Relaxed surfaces of Ni2Mn3O8 (C2/m)

Miller indices refer to the conventional cell with roughly a = 9.6 Å, b = 5.8 Å, c = 5.0 Å, beta = 97.8°. A slab's termination, or an adsorbate's site, needn't be the most stable one. Unless it was free, the lattice is the bulk crystal's, which may come from another functional.

A (100) slab (6 Mn, 4 Ni and 16 O atoms, net moment 10 μB), relaxed in r2SCAN:
26
Lattice="4.849 0 0 0 5.6615 0 0 0 22.8025" pbc="T T F"
Ni 4.45 0 7.553
O 1.353 0 8.083
O 3.561 1.51 8.05
O 1.209 2.831 8.145
O 3.561 4.151 8.05
Mn 4.437 2.831 9.03
Mn 2.027 1.389 9.148
Mn 2.027 4.272 9.148
O 2.877 2.831 10.09
O 2.693 0 10.161
O 0.42 1.53 10.178
O 0.42 4.131 10.178
Ni 4.393 0 11.078
Ni 4.846 2.831 11.724
O 3.97 1.301 12.624
O 1.697 2.831 12.642
O 3.97 4.361 12.624
O 1.514 0 12.712
Mn 2.363 1.442 13.654
Mn 2.363 4.22 13.654
Mn 4.803 0 13.772
O 3.182 0 14.657
O 3.037 2.831 14.719
O 0.829 1.32 14.752
O 0.829 4.341 14.752
Ni 4.789 2.831 15.25

A (100) slab with CO added as an adsorbate (1 C, 12 Mn, 8 Ni and 33 O atoms, net moment 20 μB), relaxed in r2SCAN with the first 28 atoms held:
54
Lattice="4.849 5.6615 0 -4.849 5.6615 0 0 0 22.8025" pbc="T T F"
Ni -0.399 5.661 6.303
Ni 4.45 5.661 6.303
O -1.288 1.51 6.8
O -1.288 4.151 6.8
O -3.496 5.661 6.833
O 1.353 5.661 6.833
O -1.288 7.172 6.8
O -1.288 9.812 6.8
O 1.209 2.831 6.895
O 1.209 8.492 6.895
Mn -0.412 2.831 7.78
Mn -0.412 8.492 7.78
Mn -2.822 4.272 7.898
Mn 2.027 4.272 7.898
Mn -2.822 7.051 7.898
Mn 2.027 7.051 7.898
O -1.972 2.831 8.84
O -1.972 8.492 8.84
O 0.42 1.53 8.928
O 0.42 4.131 8.928
O -2.156 5.661 8.911
O 2.693 5.661 8.911
O 0.42 7.191 8.928
O 0.42 9.793 8.928
Ni -0.456 5.661 9.828
Ni 4.393 5.661 9.828
Ni -0.003 2.831 10.474
Ni -0.003 8.492 10.474
O -0.877 1.297 11.375
O 1.697 2.827 11.391
O -0.881 4.362 11.377
O -0.882 6.963 11.373
O 1.707 8.494 11.373
O -0.884 10.025 11.362
O -3.336 5.659 11.466
O 1.507 5.662 11.457
Mn -2.49 4.217 12.4
Mn 2.373 4.219 12.399
Mn -2.479 7.106 12.409
Mn 2.353 7.11 12.396
Mn -0.046 5.669 12.525
Mn 4.799 5.657 12.519
O -1.671 5.659 13.414
O 3.178 5.661 13.404
O 0.829 1.309 13.508
O -1.814 2.83 13.466
O 0.83 4.344 13.503
O 0.831 6.989 13.482
O -1.812 8.498 13.457
O 0.796 9.952 13.469
Ni -0.058 2.829 13.982
Ni -0.054 8.503 14.218
C -0.602 7.533 15.725
O -0.942 6.892 16.589

A (100) slab with H2O added as an adsorbate (2 H, 12 Mn, 8 Ni and 33 O atoms, net moment 20 μB), relaxed in r2SCAN with the first 28 atoms held:
55
Lattice="4.849 5.6615 0 -4.849 5.6615 0 0 0 22.8025" pbc="T T F"
Ni -0.399 5.661 6.303
Ni 4.45 5.661 6.303
O -1.288 1.51 6.8
O -1.288 4.151 6.8
O -3.496 5.661 6.833
O 1.353 5.661 6.833
O -1.288 7.172 6.8
O -1.288 9.812 6.8
O 1.209 2.831 6.895
O 1.209 8.492 6.895
Mn -0.412 2.831 7.78
Mn -0.412 8.492 7.78
Mn -2.822 4.272 7.898
Mn 2.027 4.272 7.898
Mn -2.822 7.051 7.898
Mn 2.027 7.051 7.898
O -1.972 2.831 8.84
O -1.972 8.492 8.84
O 0.42 1.53 8.928
O 0.42 4.131 8.928
O -2.156 5.661 8.911
O 2.693 5.661 8.911
O 0.42 7.191 8.928
O 0.42 9.793 8.928
Ni -0.456 5.661 9.828
Ni 4.393 5.661 9.828
Ni -0.003 2.831 10.474
Ni -0.003 8.492 10.474
O -0.882 1.299 11.384
O 1.697 2.834 11.382
O -0.869 4.367 11.373
O -3.338 5.662 11.448
O -0.88 6.964 11.368
O 1.706 8.486 11.382
O -0.88 10.022 11.37
O 1.518 5.673 11.473
Mn -2.485 4.22 12.392
Mn 2.365 4.212 12.395
Mn -2.476 7.106 12.398
Mn 2.353 7.114 12.416
Mn -0.043 5.677 12.527
Mn 4.813 5.656 12.512
O 3.189 5.647 13.437
O -1.67 5.667 13.404
O 0.829 1.314 13.505
O -1.811 2.838 13.474
O 0.836 4.352 13.507
O 0.807 7.02 13.498
O -1.82 8.487 13.451
O 0.85 9.999 13.473
Ni -0.053 2.836 13.979
Ni -0.075 8.517 14.155
H 3.502 4.734 15.033
O -0.78 9.83 15.606
H -0.024 10.401 15.795

A (100) slab (12 Mn, 8 Ni and 32 O atoms, net moment 20 μB), relaxed in r2SCAN with the first 28 atoms held:
52
Lattice="4.849 5.6615 0 -4.849 5.6615 0 0 0 22.8025" pbc="T T F"
Ni -0.399 5.661 6.303
Ni 4.45 5.661 6.303
O -1.288 1.51 6.8
O -1.288 4.151 6.8
O -3.496 5.661 6.833
O 1.353 5.661 6.833
O -1.288 7.172 6.8
O -1.288 9.812 6.8
O 1.209 2.831 6.895
O 1.209 8.492 6.895
Mn -0.412 2.831 7.78
Mn -0.412 8.492 7.78
Mn -2.822 4.272 7.898
Mn 2.027 4.272 7.898
Mn -2.822 7.051 7.898
Mn 2.027 7.051 7.898
O -1.972 2.831 8.84
O -1.972 8.492 8.84
O 0.42 1.53 8.928
O 0.42 4.131 8.928
O -2.156 5.661 8.911
O 2.693 5.661 8.911
O 0.42 7.191 8.928
O 0.42 9.793 8.928
Ni -0.456 5.661 9.828
Ni 4.393 5.661 9.828
Ni -0.003 2.831 10.474
Ni -0.003 8.492 10.474
O -0.88 1.301 11.374
O 1.697 2.831 11.391
O -0.88 4.361 11.373
O -0.88 6.962 11.374
O 1.696 8.492 11.391
O -0.88 10.022 11.374
O -3.336 5.662 11.461
O 1.513 5.661 11.462
Mn -2.486 4.22 12.404
Mn 2.363 4.22 12.404
Mn -2.486 7.103 12.404
Mn 2.363 7.103 12.405
Mn -0.047 5.661 12.522
Mn 4.802 5.662 12.522
O -1.669 5.661 13.407
O 3.18 5.662 13.407
O 0.828 1.32 13.501
O -1.812 2.831 13.469
O 0.828 4.341 13.501
O 0.828 6.982 13.502
O -1.813 8.492 13.47
O 0.828 10.003 13.502
Ni -0.061 2.831 14.001
Ni -0.061 8.493 14
